Relaxed surfaces of C5Ti3Sc3 (Cm)

Miller indices refer to the conventional cell with roughly a = 5.5 Å, b = 9.6 Å, c = 5.5 Å, beta = 109.5°. A slab's termination, or an adsorbate's site, needn't be the most stable one. Unless it was free, the lattice is the bulk crystal's, which may come from another functional.

A (131) slab (25 C, 15 Sc and 15 Ti atoms, net moment 4.7 μB), relaxed in r2SCAN with the first 11 atoms held:
55
Lattice="7.1537 0 0 2.892 8.6013 0 0 0 24.214" pbc="T T F"
Ti 1.502 4.326 11.97
C 3.501 3.541 12.107
C 9.244 6.405 12.096
Sc 2.946 8.553 12.139
Ti 2.694 1.536 12.211
C 0.785 2.199 12.244
Sc 5.794 2.97 12.191
C 6.536 5.052 12.231
Sc 4.278 5.715 12.233
Ti 7.138 6.96 12.194
C 5.13 7.923 12.209
Sc 2.986 1.38 7.616
C 6.32 4.966 7.639
Ti 4.368 5.761 7.631
Sc 7.154 7.144 7.632
C 4.926 7.832 7.625
C 5.155 0.796 7.697
Sc 1.544 4.432 7.709
Ti 5.533 3.002 7.812
C 3.638 3.641 7.752
C 2.283 6.468 7.787
Ti 2.878 8.356 7.818
Ti 5.052 0.729 9.7
C 5.643 2.841 9.847
C 2.946 1.466 9.933
Ti 3.532 3.375 9.946
C 1.54 4.338 9.943
Sc 6.525 4.989 9.883
Sc 5.12 7.99 9.923
C 9.966 8.544 9.857
Sc 7.843 2.131 9.959
Ti 9.138 6.542 9.967
C 7.244 7.222 9.975
Ti 5.101 7.912 14.221
C 2.794 1.39 14.355
Sc 3.636 3.533 14.381
Sc 2.212 6.537 14.449
C 7.095 7.131 14.374
C 0.071 0.042 14.498
Sc 4.96 0.704 14.466
Ti 0.676 1.976 14.459
C 5.844 2.915 14.458
Ti 6.319 5.106 14.487
C 4.374 5.77 14.494
Ti 5.792 2.896 16.487
Ti 6.972 0.107 16.586
C 7.812 2.091 16.601
C 6.381 5.012 16.595
Ti 4.241 5.534 16.557
C 5.083 0.754 16.689
Sc 2.914 1.575 16.656
C 3.64 3.641 16.659
C 2.33 6.517 16.725
Sc 7.307 7.114 16.668
Sc 8.579 4.294 16.891

A (10-1) slab (25 C, 15 Sc and 15 Ti atoms, net moment 4.7 μB), relaxed in r2SCAN with the first 11 atoms held:
55
Lattice="6.3969 0 0 0 9.5833 0 0 0 24.3009" pbc="T T F"
Sc 0.034 0 11.987
C 1.683 1.573 12.038
C 1.689 4.792 12.046
C 1.683 8.01 12.038
Ti 3.091 3.024 12.061
Sc 0.027 3.128 12.133
Sc 0.027 6.455 12.133
Ti 3.091 6.559 12.061
C 4.704 1.605 12.172
C 4.704 7.978 12.172
Ti 3.236 0 12.314
Sc 3.214 0 7.372
C 4.98 4.792 7.513
C 4.877 1.571 7.596
Sc 3.275 3.102 7.602
Sc 3.275 6.481 7.602
C 4.877 8.013 7.596
C 1.523 1.637 7.666
Ti 6.277 3.026 7.678
Ti 6.277 6.557 7.678
C 1.523 7.946 7.666
Ti 0.035 0 7.784
Sc 4.815 4.792 9.718
C 0.109 0 9.799
Ti 1.508 1.743 9.782
C 0.081 3.203 9.763
C 0.081 6.381 9.763
Ti 1.508 7.84 9.782
Sc 4.809 1.636 9.881
C 3.112 3.197 9.905
C 3.112 6.387 9.905
Sc 4.809 7.947 9.881
Ti 1.651 4.792 10.048
C 3.289 0 14.313
Ti 4.671 1.751 14.317
C 3.276 3.22 14.346
Sc 1.629 4.792 14.273
C 3.276 6.364 14.346
Ti 4.671 7.833 14.317
Sc 1.645 1.657 14.395
C 6.301 3.175 14.428
C 6.301 6.408 14.428
Sc 1.645 7.926 14.395
Ti 4.805 4.792 14.605
C 4.883 1.562 16.506
Ti 6.276 2.989 16.469
Ti 6.276 6.594 16.469
C 4.883 8.022 16.506
Sc 3.238 0 16.574
C 4.912 4.792 16.606
Ti 0.06 0 16.679
C 1.454 1.609 16.651
Sc 3.27 3.094 16.663
Sc 3.27 6.489 16.663
C 1.454 7.975 16.651
